Relaxed structures: ThOHCl

Sheets with different numbers of (0001) layers were taken from layered ThOHCl, stacked as in the bulk. Indices refer to the conventional cell of the ordered crystal (R-3m). Each sheet stands free in vacuum, and its atoms and in-plane lattice relaxed.

A sheet of ThOHCl (R-3m), 1 layer, relaxed in r2SCAN+D3(BJ):
8
Lattice="3.9156 0 0 -1.9578 3.391 0 0 0 20.2939" pbc="T T F"
Cl 1.958 1.13 6.536
H 0 2.261 8.361
Th 0 0 8.534
O 1.958 1.13 9.431
O 0 0 10.863
Th 1.958 1.13 11.76
H 0 2.261 11.933
Cl 0 0 13.757

A sheet of ThOHCl (R-3m), 1 layer, relaxed in rVV10:
8
Lattice="3.9546 0 0 -1.9773 3.4247 0 0 0 20.2939" pbc="T T F"
Cl 1.977 1.142 6.493
H 0 2.283 8.327
Th 0 0 8.514
O 1.977 1.142 9.422
O 0 0 10.872
Th 1.977 1.142 11.78
H 0 2.283 11.967
Cl 0 0 13.8

A sheet of ThOHCl (R-3m), 2 layers, relaxed in r2SCAN+D3(BJ):
16
Lattice="3.9156 0 0 -1.9578 3.391 0 0 0 30.3556" pbc="T T F"
Cl 1.958 1.13 6.51
H 0 2.261 8.336
Th 0 0 8.508
O 1.958 1.13 9.404
O 0 0 10.836
Th 1.958 1.13 11.733
H 0 2.261 11.908
Cl 0 0 13.725
Cl 0 2.261 16.631
H 0 0 18.448
Th 1.958 1.13 18.623
O 0 2.261 19.52
O 1.958 1.13 20.951
Th 0 2.261 21.848
H 0 0 22.02
Cl 1.958 1.13 23.845

A sheet of ThOHCl (R-3m), 2 layers, relaxed in rVV10:
16
Lattice="3.9557 0 0 -1.9779 3.4257 0 0 0 30.3556" pbc="T T F"
Cl 1.978 1.142 6.497
H 0 2.284 8.331
Th 0 0 8.516
O 1.978 1.142 9.424
O 0 0 10.874
Th 1.978 1.142 11.782
H 0 2.284 11.972
Cl 0 0 13.796
Cl 0 2.284 16.56
H 0 0 18.384
Th 1.978 1.142 18.574
O 0 2.284 19.482
O 1.978 1.142 20.931
Th 0 2.284 21.839
H 0 0 22.024
Cl 1.978 1.142 23.859

A sheet of ThOHCl (R-3m), 3 layers, relaxed in r2SCAN+D3(BJ):
24
Lattice="3.9158 0 0 -1.9579 3.3912 0 0 0 40.4174" pbc="T T F"
Cl 1.958 1.13 6.533
H 0 2.261 8.359
Th 0 0 8.53
O 1.958 1.13 9.427
O 0 0 10.858
Th 1.958 1.13 11.754
H 0 2.261 11.93
Cl 0 0 13.744
Cl 0 2.261 16.608
H 0 0 18.423
Th 1.958 1.13 18.597
O 0 2.261 19.494
O 1.958 1.13 20.923
Th 0 2.261 21.82
H 0 0 21.995
Cl 1.958 1.13 23.81
Cl 0 0 26.673
H 1.958 1.13 28.487
Th 0 2.261 28.663
O 0 0 29.56
O 0 2.261 30.991
Th 0 0 31.887
H 1.958 1.13 32.058
Cl 0 2.261 33.884

A sheet of ThOHCl (R-3m), 3 layers, relaxed in rVV10:
24
Lattice="3.9558 0 0 -1.9779 3.4258 0 0 0 40.4174" pbc="T T F"
Cl 1.978 1.142 6.506
H 0 2.284 8.341
Th 0 0 8.526
O 1.978 1.142 9.434
O 0 0 10.883
Th 1.978 1.142 11.791
H 0 2.284 11.982
Cl 0 0 13.805
Cl 0 2.284 16.562
H 0 0 18.387
Th 1.978 1.142 18.576
O 0 2.284 19.484
O 1.978 1.142 20.933
Th 0 2.284 21.841
H 0 0 22.031
Cl 1.978 1.142 23.855
Cl 0 0 26.612
H 1.978 1.142 28.436
Th 0 2.284 28.626
O 0 0 29.534
O 0 2.284 30.984
Th 0 0 31.891
H 1.978 1.142 32.077
Cl 0 2.284 33.911
